Relaxed structures: Fm-3m Na2O(111) on Pnma Ca3AsN(110)

6 cells of Na2O(111) on 1 of Ca3AsN(110), with [1-21] along [001]; the film is strained by +0.3% and +0.2% in the plane and −0.1% along its normal. The learned potential PET-MAD placed the film on the substrate, for up to three pairs of terminations. DFT then relaxed up to 6 Å on each side of the interface, with the rest of the substrate held and the rest of the film rigid, and the same atoms of each slab alone.

The interface (18 As, 54 Ca, 18 N, 72 Na and 36 O atoms), relaxed in r2SCAN+rVV10:
198
Lattice="6.6993 0 0 0 11.616 0 0 0 56" pbc="T T F"
Ca 2.179 4.772 6.539
As 3.215 2.034 6.623
Ca 6.288 2.009 6.579
Ca 1.976 11.051 6.748
N 0.11 0.193 7.764
N 3.345 5.866 7.897
Ca 5.165 6.952 8.513
Ca 4.697 0.66 8.947
As 0.128 4.133 9.034
Ca 3.795 3.954 9.091
Ca 1.471 1.48 9.207
As 3.205 9.725 9.201
Ca 1.928 6.864 9.326
Ca 0.169 9.959 9.281
N 6.632 7.852 10.322
N 3.402 2.002 10.486
Ca 4.771 8.713 11.526
Ca 6.439 5.832 11.643
As 0.012 0.045 11.803
Ca 3.112 0.061 11.807
Ca 5.226 2.654 11.773
Ca 1.874 3.228 11.849
As 3.343 5.928 11.854
Ca 1.475 8.758 12.044
N 0 3.938 13.151
N 3.35 9.746 13.151
Ca 5.224 10.733 14.257
As 3.356 1.948 14.448
Ca 0.234 2.014 14.542
Ca 4.825 4.647 14.453
Ca 3.583 7.788 14.494
Ca 1.475 5.155 14.584
As 0.006 7.854 14.588
Ca 1.874 10.685 14.779
N 0 0.056 15.886
N 3.35 5.864 15.886
Ca 4.825 1.043 16.992
As 6.693 3.874 17.183
Ca 5.224 6.574 17.188
Ca 6.466 9.715 17.229
Ca 3.116 3.94 17.277
Ca 1.874 7.081 17.318
As 3.343 9.781 17.323
Ca 1.475 0.996 17.514
N 3.35 1.983 18.62
N 0 7.791 18.62
Ca 5.224 2.97 19.727
As 3.356 5.801 19.917
Ca 4.825 8.501 19.922
Ca 3.583 0.025 19.963
Ca 0.234 5.867 20.011
As 0.006 0.092 20.058
Ca 1.475 9.008 20.053
Ca 1.874 2.922 20.248
N 0 3.909 21.355
N 3.35 9.717 21.355
Ca 4.825 4.897 22.461
Ca 6.466 1.952 22.698
As 6.693 7.727 22.652
Ca 3.116 7.794 22.746
Ca 5.224 10.427 22.657
As 3.343 2.018 22.792
Ca 1.874 10.934 22.787
Ca 1.475 4.849 22.983
N 0 0.028 24.089
N 3.35 5.836 24.089
Ca 5.224 6.823 25.196
As 3.349 9.612 25.312
Ca 4.781 0.674 25.369
Ca 3.625 3.832 25.366
Ca 1.434 1.28 25.504
As 0.005 3.967 25.497
Ca 0.272 9.71 25.494
Ca 1.891 6.753 25.759
N 3.329 1.94 26.719
N 0.013 7.721 26.917
Ca 4.772 8.788 27.82
Ca 5.22 2.542 28.111
Ca 6.39 5.635 28.084
As 6.648 11.465 28.053
Ca 1.959 3.252 28.194
Ca 2.993 11.611 28.154
As 3.358 5.923 28.299
Ca 1.518 8.723 28.536
N 6.672 3.772 29.536
N 3.424 9.658 29.458
As 3.453 1.827 30.369
Ca 4.915 10.889 30.624
Ca 0.538 1.73 30.68
Na 3.744 7.687 30.745
Na 1.579 4.802 30.874
Ca 4.895 4.253 31.047
Na 2.255 10.692 31.734
Na 5.838 8.598 32.638
O 0.635 1.272 32.802
Na 1.921 7.027 32.796
O 4.683 10.607 32.785
Na 4.926 1.297 32.946
Na 2.523 2.738 32.91
O 4.266 7.008 32.86
O 1.239 9.077 32.956
O 4.72 3.613 33.139
O 1.323 4.894 33.081
Na 6.01 5.749 33.538
Na 3.363 9.056 33.724
Na 0.109 10.899 33.669
Na 0.058 3.18 33.813
Na 3.38 5.17 33.874
Na 1.249 1.152 35.231
Na 4.447 10.978 35.22
Na 1.064 8.86 35.261
Na 4.499 3.14 35.405
Na 4.506 7.114 35.391
Na 1.195 5.098 35.453
O 3.402 1.229 36.123
O 0.069 3.137 36.14
O 6.692 6.973 36.118
O 3.367 8.976 36.096
O 0.03 10.888 36.069
O 3.4 5.126 36.177
Na 5.66 1.19 36.899
Na 2.265 3.117 36.939
Na 5.607 5.077 36.949
Na 2.258 7.057 36.938
Na 5.606 9.013 36.906
Na 2.257 10.871 36.89
Na 3.384 1.213 38.504
Na 0.034 3.149 38.504
Na 3.384 5.085 38.504
Na 0.034 7.021 38.504
Na 3.384 8.957 38.504
Na 0.034 10.893 38.504
O 5.617 1.213 39.291
O 2.267 3.149 39.291
O 5.617 5.085 39.291
O 2.267 7.021 39.291
O 5.617 8.957 39.291
O 2.267 10.893 39.291
Na 1.151 1.213 40.079
Na 4.5 3.149 40.079
Na 1.151 5.085 40.079
Na 4.5 7.021 40.079
Na 1.151 8.957 40.079
Na 4.5 10.893 40.079
Na 5.617 1.213 41.654
Na 2.267 3.149 41.654
Na 5.617 5.085 41.654
Na 2.267 7.021 41.654
Na 5.617 8.957 41.654
Na 2.267 10.893 41.654
O 1.151 1.213 42.442
O 4.5 3.149 42.442
O 1.151 5.085 42.442
O 4.5 7.021 42.442
O 1.151 8.957 42.442
O 4.5 10.893 42.442
Na 3.384 1.213 43.23
Na 0.034 3.149 43.23
Na 3.384 5.085 43.23
Na 0.034 7.021 43.23
Na 3.384 8.957 43.23
Na 0.034 10.893 43.23
Na 1.151 1.213 44.805
Na 4.5 3.149 44.805
Na 1.151 5.085 44.805
Na 4.5 7.021 44.805
Na 1.151 8.957 44.805
Na 4.5 10.893 44.805
O 3.387 1.213 45.591
O 0.037 3.149 45.591
O 3.387 5.085 45.591
O 0.037 7.021 45.591
O 3.387 8.957 45.591
O 0.037 10.893 45.591
Na 5.617 1.212 46.368
Na 2.267 3.148 46.368
Na 5.617 5.084 46.368
Na 2.267 7.02 46.368
Na 5.617 8.956 46.368
Na 2.267 10.892 46.368
Na 3.388 1.215 47.944
Na 0.038 3.151 47.944
Na 3.388 5.087 47.944
Na 0.038 7.023 47.944
Na 3.388 8.959 47.944
Na 0.038 10.895 47.944
O 5.62 1.215 48.748
O 2.27 3.151 48.748
O 5.62 5.087 48.748
O 2.27 7.023 48.748
O 5.62 8.959 48.748
O 2.27 10.895 48.748
Na 1.154 1.213 49.568
Na 4.504 3.149 49.568
Na 1.154 5.085 49.568
Na 4.504 7.021 49.568
Na 1.154 8.957 49.568
Na 4.504 10.893 49.568

The strained slab of Fm-3m Na2O(111) alone (72 Na and 36 O atoms), relaxed in r2SCAN+rVV10:
108
Lattice="6.6993 0 0 0 11.616 0 0 0 30.72" pbc="T T F"
Na 5.625 1.132 6.651
Na 2.275 3.068 6.651
Na 5.625 5.004 6.651
Na 2.275 6.94 6.651
Na 5.625 8.876 6.651
Na 2.275 10.812 6.651
O 1.158 1.132 7.463
O 4.508 3.068 7.463
O 1.158 5.004 7.463
O 4.508 6.94 7.463
O 1.158 8.876 7.463
O 4.508 10.812 7.463
Na 3.392 1.133 8.25
Na 0.042 3.069 8.25
Na 3.392 5.005 8.25
Na 0.042 6.941 8.25
Na 3.392 8.877 8.25
Na 0.042 10.813 8.25
Na 1.157 1.134 9.832
Na 4.507 3.07 9.832
Na 1.157 5.006 9.832
Na 4.507 6.942 9.832
Na 1.157 8.878 9.832
Na 4.507 10.814 9.832
O 3.39 1.134 10.625
O 0.041 3.07 10.625
O 3.39 5.006 10.625
O 0.041 6.942 10.625
O 3.39 8.878 10.625
O 0.041 10.814 10.625
Na 5.624 1.135 11.411
Na 2.274 3.071 11.411
Na 5.624 5.006 11.411
Na 2.274 6.942 11.411
Na 5.624 8.879 11.411
Na 2.274 10.815 11.411
Na 3.389 1.136 12.991
Na 0.04 3.072 12.991
Na 3.389 5.008 12.991
Na 0.04 6.944 12.991
Na 3.389 8.88 12.991
Na 0.04 10.816 12.991
O 5.623 1.136 13.779
O 2.273 3.072 13.779
O 5.623 5.008 13.779
O 2.273 6.944 13.779
O 5.623 8.88 13.779
O 2.273 10.816 13.779
Na 1.156 1.136 14.566
Na 4.506 3.072 14.566
Na 1.156 5.008 14.566
Na 4.506 6.944 14.566
Na 1.156 8.88 14.566
Na 4.506 10.816 14.566
Na 5.623 1.136 16.142
Na 2.273 3.072 16.142
Na 5.623 5.008 16.142
Na 2.273 6.944 16.142
Na 5.623 8.88 16.142
Na 2.273 10.816 16.142
O 1.156 1.136 16.93
O 4.506 3.072 16.93
O 1.156 5.008 16.93
O 4.506 6.944 16.93
O 1.156 8.88 16.93
O 4.506 10.816 16.93
Na 3.389 1.136 17.717
Na 0.04 3.072 17.717
Na 3.389 5.008 17.717
Na 0.04 6.944 17.717
Na 3.389 8.88 17.717
Na 0.04 10.816 17.717
Na 1.156 1.136 19.293
Na 4.506 3.072 19.293
Na 1.156 5.008 19.293
Na 4.506 6.944 19.293
Na 1.156 8.88 19.293
Na 4.506 10.816 19.293
O 3.393 1.136 20.078
O 0.043 3.072 20.078
O 3.393 5.008 20.078
O 0.043 6.944 20.078
O 3.393 8.88 20.078
O 0.043 10.816 20.078
Na 5.622 1.135 20.855
Na 2.273 3.071 20.855
Na 5.622 5.007 20.855
Na 2.273 6.943 20.855
Na 5.622 8.879 20.855
Na 2.273 10.815 20.855
Na 3.393 1.137 22.432
Na 0.044 3.073 22.432
Na 3.393 5.009 22.432
Na 0.044 6.945 22.432
Na 3.393 8.881 22.432
Na 0.044 10.817 22.432
O 5.626 1.138 23.235
O 2.276 3.074 23.235
O 5.626 5.01 23.235
O 2.276 6.946 23.235
O 5.626 8.882 23.235
O 2.276 10.818 23.235
Na 1.159 1.136 24.055
Na 4.509 3.072 24.055
Na 1.159 5.008 24.055
Na 4.509 6.944 24.055
Na 1.159 8.88 24.055
Na 4.509 10.816 24.055

The interface (18 As, 54 Ca, 18 N, 72 Na and 36 O atoms), relaxed in r2SCAN+rVV10:
198
Lattice="6.6993 0 0 0 11.616 0 0 0 57.6" pbc="T T F"
Ca 2.893 4.901 7.136
As 3.323 2.11 7.607
Ca 6.506 2.101 7.688
Ca 4.428 11.029 7.77
N 6.348 0.128 8.705
N 3.537 5.907 8.866
Ca 5.571 6.505 9.535
Ca 1.729 1.141 10.04
Ca 3.531 3.939 10.129
Ca 0.223 9.886 10.051
As 0.072 3.805 10.272
Ca 2.235 7.081 10.275
As 3.271 9.95 10.269
Ca 5.044 0.949 10.42
N 0.052 7.795 11.234
N 3.346 2.026 11.566
Ca 4.846 8.756 12.486
Ca 6.551 5.821 12.656
As 0.003 11.6 12.825
Ca 3.079 0.074 12.874
Ca 5.183 2.758 12.868
Ca 1.874 3.228 12.874
As 3.343 5.928 12.879
Ca 1.475 8.758 13.069
N 0 3.938 14.176
N 3.35 9.746 14.176
Ca 5.224 10.733 15.282
As 3.356 1.948 15.473
Ca 4.825 4.647 15.478
Ca 3.583 7.788 15.519
Ca 0.234 2.014 15.567
Ca 1.475 5.155 15.608
As 0.006 7.854 15.613
Ca 1.874 10.685 15.804
N 0 0.056 16.91
N 3.35 5.864 16.91
Ca 4.825 1.043 18.017
As 6.693 3.874 18.207
Ca 5.224 6.574 18.212
Ca 3.116 3.94 18.302
Ca 1.874 7.081 18.343
Ca 6.466 9.715 18.254
As 3.343 9.781 18.348
Ca 1.475 0.996 18.538
N 3.35 1.983 19.645
N 0 7.791 19.645
Ca 5.224 2.97 20.751
As 3.356 5.801 20.942
Ca 4.825 8.501 20.947
Ca 3.583 0.025 20.988
Ca 0.234 5.867 21.036
As 0.006 0.092 21.082
Ca 1.475 9.008 21.078
Ca 1.874 2.922 21.273
N 0 3.909 22.38
N 3.35 9.717 22.38
Ca 4.825 4.897 23.486
Ca 6.466 1.952 23.723
As 6.693 7.727 23.677
Ca 5.224 10.427 23.681
As 3.343 2.018 23.817
Ca 3.116 7.794 23.771
Ca 1.874 10.934 23.812
Ca 1.475 4.849 24.008
N 0 0.028 25.114
N 3.35 5.836 25.114
Ca 5.224 6.823 26.221
Ca 1.573 1.247 26.419
As 3.373 9.661 26.425
Ca 4.932 0.872 26.469
Ca 3.531 3.928 26.527
As 6.677 3.902 26.519
Ca 0.203 9.753 26.52
Ca 1.877 6.795 26.658
N 3.328 1.973 27.8
N 0.068 7.75 27.896
Ca 4.944 8.762 29.011
Ca 6.548 5.679 29.051
As 3.418 5.912 29.113
As 6.687 11.537 29.116
Ca 3.169 11.607 29.072
Ca 1.571 2.782 29.269
Ca 1.794 8.651 29.254
Ca 4.949 2.913 29.351
N 3.468 9.724 30.511
N 0.17 4.069 30.686
As 3.335 1.883 31.465
Ca 2.153 4.786 31.648
Ca 4.875 11.147 31.639
Na 1.691 10.789 31.71
Na 3.362 8.115 32.304
Ca 6.389 2.565 32.44
Na 5.673 5.489 32.486
Na 6.298 9.098 33.214
O 1.911 5.244 33.819
O 5.141 7.371 33.844
Na 2.83 0.183 33.868
Na 2.969 3.083 33.921
O 1.73 9.495 33.855
O 5.046 10.989 33.889
O 5.184 3.694 34.044
O 0.976 1.676 34.185
Na 0.821 7.165 34.391
Na 4.012 5.592 34.606
Na 3.877 9.178 34.664
Na 0.441 11.179 34.725
Na 5.309 1.524 34.773
Na 0.521 3.817 34.878
Na 5.192 7.371 36.21
Na 1.68 9.269 36.236
Na 1.677 1.604 36.325
Na 5.032 3.623 36.364
Na 1.821 5.494 36.351
Na 5 11.112 36.355
O 3.997 1.555 36.993
O 3.979 5.484 37.124
O 0.656 7.363 37.067
O 3.94 9.278 37.092
O 0.566 11.224 37.109
O 0.625 3.564 37.176
Na 6.192 1.573 37.883
Na 2.844 3.511 37.899
Na 6.217 5.483 37.906
Na 2.887 7.401 37.886
Na 6.206 9.272 37.895
Na 2.8 11.227 37.861
Na 3.966 1.571 39.474
Na 0.616 3.507 39.474
Na 3.966 5.444 39.474
Na 0.616 7.379 39.474
Na 3.966 9.316 39.474
Na 0.616 11.251 39.474
O 6.199 1.571 40.261
O 2.849 3.507 40.261
O 6.199 5.444 40.261
O 2.849 7.379 40.261
O 6.199 9.316 40.261
O 2.849 11.251 40.261
Na 1.733 1.571 41.049
Na 5.082 3.507 41.049
Na 1.733 5.444 41.049
Na 5.082 7.379 41.049
Na 1.733 9.316 41.049
Na 5.082 11.251 41.049
Na 6.199 1.571 42.624
Na 2.849 3.507 42.624
Na 6.199 5.444 42.624
Na 2.849 7.379 42.624
Na 6.199 9.316 42.624
Na 2.849 11.251 42.624
O 1.733 1.571 43.412
O 5.082 3.507 43.412
O 1.733 5.444 43.412
O 5.082 7.379 43.412
O 1.733 9.316 43.412
O 5.082 11.251 43.412
Na 3.966 1.571 44.2
Na 0.616 3.507 44.2
Na 3.966 5.444 44.2
Na 0.616 7.379 44.2
Na 3.966 9.316 44.2
Na 0.616 11.251 44.2
Na 1.733 1.571 45.775
Na 5.082 3.507 45.775
Na 1.733 5.444 45.775
Na 5.082 7.379 45.775
Na 1.733 9.316 45.775
Na 5.082 11.251 45.775
O 3.969 1.571 46.56
O 0.619 3.507 46.56
O 3.969 5.443 46.56
O 0.619 7.379 46.56
O 3.969 9.315 46.56
O 0.619 11.251 46.56
Na 6.199 1.571 47.338
Na 2.849 3.507 47.338
Na 6.199 5.443 47.338
Na 2.849 7.379 47.338
Na 6.199 9.315 47.338
Na 2.849 11.251 47.338
Na 3.97 1.573 48.914
Na 0.62 3.509 48.914
Na 3.97 5.445 48.914
Na 0.62 7.381 48.914
Na 3.97 9.317 48.914
Na 0.62 11.253 48.914
O 6.202 1.573 49.717
O 2.852 3.509 49.717
O 6.202 5.445 49.717
O 2.852 7.381 49.717
O 6.202 9.317 49.717
O 2.852 11.253 49.717
Na 1.736 1.572 50.538
Na 5.085 3.507 50.538
Na 1.736 5.444 50.538
Na 5.085 7.379 50.538
Na 1.736 9.316 50.538
Na 5.085 11.252 50.538
